Relaxed structures: amorphous SiO2/HfO2 with an oxide layer of 50% Be and 50% Nd

Each slab has the added oxide between SiO2 below and HfO2 above. Learned potentials melted, quenched and relaxed it. DFT then relaxed only its middle, for up to 12 steps.

A slab (Be4Hf24Nd4O106Si24), relaxed in r2SCAN:
162
Lattice="10.5 0 0 0 10.5 0 0 0 29" pbc="T T F"
O 7.371 4.934 5.505
O 4.651 5.591 5.477
O 9.384 2.866 5.747
O 2.756 3.813 5.713
O 6.246 7.569 5.692
O 1.428 1.684 5.752
O 9.777 0.232 6.017
Si 6.162 5.963 5.994
O 4.251 1.66 6.179
Si 10.389 1.69 6.321
Si 8.045 3.649 6.333
Si 3.29 5.213 6.296
O 2.093 6.323 6.308
O 6.211 10.37 6.318
Si 2.782 2.344 6.401
O 6.855 2.518 6.357
O 8.3 8.687 6.465
Si 6.706 8.83 6.638
O 0.492 8.458 6.655
Si 5.757 1.38 6.792
Si 9.676 9.382 6.9
Si 1.117 7.121 7.347
O 6.214 5.723 7.6
O 8.59 4.231 7.773
O 3.717 4.89 7.826
O 10.267 6.33 7.832
O 10.495 1.789 7.952
O 2.528 2.356 8.02
O 6.161 8.542 8.135
O 5.701 1.542 8.405
O 9.468 9.701 8.471
O 0.676 4.146 8.637
Si 9.78 4.975 8.599
Si 5.046 5.304 8.631
O 2.06 7.514 8.618
Si 1.121 2.605 8.794
O 5.492 3.961 9.51
Si 5.381 8.217 9.528
O 3.951 9.079 9.493
O 4.896 6.624 9.574
O 1.295 9.922 9.578
Si 2.393 8.7 9.659
Si 5.674 2.357 9.794
Si 10.173 9.872 9.86
O 9.226 5.507 10.018
O 1.324 2.252 10.333
O 9.452 0.628 10.587
O 7.016 1.9 10.627
O 4.518 1.785 10.785
O 6.254 8.588 10.8
O 9.851 8.558 10.78
O 9.23 3.12 10.861
O 2.156 8.246 11.231
Si 8.473 1.738 11.274
Si 9.178 4.669 11.387
Be 6.686 9.424 11.999
O 2.937 0.221 12.118
Si 4.448 0.914 12.146
O 0.04 4.721 12.249
O 7.843 4.984 12.22
Nd 0.663 2.422 12.394
Si 9.611 8.835 12.358
Si 2.015 9.415 12.393
O 0.433 9.903 12.645
O 5.647 10.457 12.564
O 8.144 9.352 12.683
O 8.778 1.647 12.864
O 9.996 7.489 13.247
Nd 1.608 6.09 13.341
O 4.435 2.023 13.405
O 2.363 3.777 13.4
Be 7.67 5.686 13.45
O 2.428 8.534 13.624
Si 3.211 2.743 14.274
O 2.291 1.371 14.546
O 7.932 6.464 14.628
Si 9.454 7 14.809
Be 2.907 8.256 15.009
Nd 9.143 0.83 15.128
O 10.468 5.744 15.084
O 2.75 6.743 15.171
O 10.423 2.788 15.28
Nd 5.683 1.388 15.553
O 3.95 3.274 15.577
O 9.577 8.315 15.699
O 7.167 10.195 15.726
Si 2.154 0.383 15.874
O 3.231 9.577 15.868
O 0.661 10.317 15.941
O 7.54 2.665 16.052
Be 2.271 6.365 16.569
Hf 0.092 4.058 16.68
O 2.004 4.7 16.983
O 2.583 1.377 17.084
O 0.94 7.045 17.244
O 5.314 0.039 17.541
O 9.022 0.08 17.531
O 5.407 2.599 17.541
O 8.905 4.934 17.48
O 5.386 5.06 17.529
Hf 10.491 8.821 17.514
Hf 7.106 3.913 17.604
O 3.358 7 17.586
Hf 7.212 9.46 17.587
Hf 3.719 3.826 17.677
O 5.774 8.058 18.024
Hf 3.861 9.021 18.026
O 8.543 7.99 18.068
O 0.039 2.518 18.225
O 1.884 9.567 18.177
Hf 1.958 1.016 19.01
Hf 5.4 1.354 19.116
Hf 9.092 1.377 19.063
O 7.405 2.604 19.077
Hf 5.161 6.45 19.061
Hf 9.128 6.353 19.095
O 3.509 2.492 19.189
Hf 1.88 6.771 19.158
O 7.141 0.018 19.437
O 7.16 5.526 19.447
O 0.152 7.864 19.423
O 3.564 5.164 19.459
O 0.309 5.287 19.531
O 3.777 0.02 19.552
O 0.165 0.22 19.626
O 3.672 7.866 19.732
O 1.939 1.166 21.206
O 5.433 1.164 21.2
O 8.942 1.167 21.198
O 1.939 6.414 21.202
O 5.436 6.415 21.202
O 8.94 6.418 21.2
O 1.937 3.892 21.396
O 5.434 3.893 21.391
O 8.936 3.895 21.393
O 1.939 9.141 21.394
O 5.435 9.143 21.398
O 8.939 9.147 21.394
Hf 0.186 5.012 21.686
Hf 3.686 5.013 21.687
Hf 7.186 5.012 21.685
Hf 0.19 10.263 21.687
Hf 3.687 10.262 21.691
Hf 7.187 10.261 21.685
Hf 1.937 2.428 22.788
Hf 5.435 2.427 22.781
Hf 8.937 2.426 22.78
Hf 1.937 7.677 22.785
Hf 5.437 7.676 22.786
Hf 8.938 7.679 22.782
O 0.187 1.138 23.157
O 3.688 1.139 23.16
O 7.188 1.137 23.151
O 0.184 3.578 23.211
O 3.687 3.58 23.213
O 7.184 3.577 23.207
O 0.187 6.389 23.154
O 3.686 6.387 23.157
O 7.188 6.388 23.154
O 0.188 8.83 23.212
O 3.685 8.829 23.218
O 7.187 8.828 23.211

A slab (Be4Hf24Nd4O106Si24), relaxed in r2SCAN:
162
Lattice="10.5 0 0 0 10.5 0 0 0 29" pbc="T T F"
O 0.847 8.879 5.392
O 0.932 1.259 5.607
O 0.265 6.257 5.719
O 2.784 7.264 5.734
Si 1.23 7.497 6.162
Si 0.783 10.255 6.243
O 1.045 3.868 6.312
O 5.348 8.243 6.344
O 8.918 4.305 6.381
O 4.71 5.647 6.472
Si 10.377 4.962 6.625
Si 4.135 7.156 6.591
Si 1.398 2.364 6.736
O 9.794 10.191 6.839
O 8.168 1.87 6.962
O 2.973 2.084 7.038
O 4.761 0.127 7.128
O 6.418 3.913 7.159
Si 7.937 3.423 7.336
O 7.31 9.97 7.344
O 2.071 10.156 7.261
Si 5.804 9.42 7.412
Si 8.584 0.428 7.586
Si 3.33 0.616 7.668
Si 5.347 4.935 7.787
O 1.03 7.616 7.791
O 0.608 2.029 8.117
O 3.703 7.353 8.15
O 10.328 5.417 8.188
O 4.253 4.157 8.697
O 5.888 6.121 8.81
O 8.192 3.64 8.909
O 5.713 8.797 8.916
Si 0.256 6.779 8.956
O 9.165 0.664 9.108
Si 4.938 7.411 9.206
O 3.46 0.611 9.275
Si 10.44 1.597 9.534
O 9.428 7.53 9.563
O 2.598 2.86 10.223
Si 3.887 3.836 10.254
O 1.142 6.409 10.274
O 1.048 0.781 10.392
Si 8.663 3.773 10.43
Si 2.615 1.259 10.464
O 10.008 2.867 10.461
O 8.759 5.347 10.808
O 4.804 7.428 10.826
O 5.161 3.022 10.88
Si 8.778 6.953 10.947
O 3.588 5.091 11.195
O 7.415 7.696 11.349
O 7.663 3.181 11.535
O 3.395 0.802 11.764
Si 5.897 8.216 11.766
Si 0.922 6.322 11.887
O 5.6 9.732 11.873
Si 6.174 2.987 12.124
O 9.948 7.155 12.135
Be 4.834 0.401 12.536
O 0.859 4.802 12.468
O 1.911 7.2 12.81
O 6.186 1.531 12.855
Be 2.845 1.242 13.189
O 2.647 2.855 13.209
O 5.782 4.139 13.247
Nd 3.873 5.697 13.232
O 5.628 7.489 13.274
O 1.38 0.436 13.539
Si 1.472 3.826 13.665
O 4.095 0.543 13.958
Nd 0.354 8.702 13.962
O 7.325 9.403 14.083
O 9.472 0.555 14.439
Hf 7.445 0.949 14.428
O 0.298 2.907 14.355
Si 6.551 8.091 14.542
Si 0.426 1.278 14.576
Be 6.544 3.964 14.595
O 7.718 2.961 14.77
O 2.089 4.866 14.775
O 7.588 6.9 14.909
O 1.849 8.441 15.686
O 9.857 7.7 15.84
O 5.519 8.332 15.785
Nd 3.469 10.104 15.774
O 1.165 0.96 15.964
O 6.382 4.644 15.96
O 6.523 0.755 16.1
Be 7.962 3.791 16.122
Si 8.646 6.637 16.125
O 9.051 5.055 16.223
Nd 1.035 4.481 16.919
O 7.57 2.982 17.528
Hf 0.888 8.361 17.461
O 2.374 2.651 17.557
O 7.873 7.034 17.573
O 10.191 2.78 17.688
O 4.801 9.976 17.726
O 10.155 9.969 17.742
O 5.051 6.363 17.831
Hf 5.977 8.225 17.797
O 2.192 10.027 17.807
O 5.039 2.834 17.877
Hf 6.134 4.549 17.946
O 0.251 6.469 17.933
Hf 1.016 1.224 18.038
Hf 6.292 1.158 18.043
O 7.276 9.599 18.384
O 2.545 4.821 18.837
O 2.443 7.902 18.901
Hf 3.507 2.945 19.212
Hf 8.897 3.02 19.189
O 7.734 4.851 19.189
Hf 9.236 6.289 19.246
Hf 3.651 6.368 19.326
Hf 3.527 9.966 19.333
Hf 8.957 10.068 19.33
O 7.75 1.317 19.423
O 2.41 1.209 19.631
O 4.944 1.065 19.733
O 4.987 8.214 19.697
O 9.855 8.205 19.746
O 10.22 1.198 19.757
O 4.938 4.616 19.773
O 10.201 4.615 19.791
O 3.755 2.923 21.407
O 9.002 2.921 21.404
O 3.75 6.415 21.409
O 9 6.415 21.411
O 3.754 9.914 21.41
O 9.002 9.912 21.409
O 1.028 2.918 21.604
O 6.279 2.916 21.599
O 1.026 6.417 21.613
O 6.277 6.415 21.606
O 1.028 9.914 21.607
O 6.278 9.915 21.604
Hf 5.166 1.167 21.893
Hf 10.416 1.166 21.891
Hf 5.162 4.665 21.892
Hf 10.413 4.666 21.896
Hf 5.163 8.164 21.893
Hf 10.413 8.166 21.899
Hf 2.5 2.917 22.991
Hf 7.75 2.917 22.988
Hf 2.499 6.415 22.996
Hf 7.748 6.415 22.994
Hf 2.499 9.914 22.994
Hf 7.748 9.914 22.992
O 1.353 1.167 23.417
O 3.793 1.168 23.363
O 6.603 1.168 23.417
O 9.042 1.169 23.358
O 1.35 4.664 23.423
O 3.791 4.665 23.366
O 6.601 4.665 23.417
O 9.042 4.665 23.368
O 1.35 8.168 23.427
O 3.79 8.165 23.364
O 6.6 8.166 23.42
O 9.04 8.166 23.369
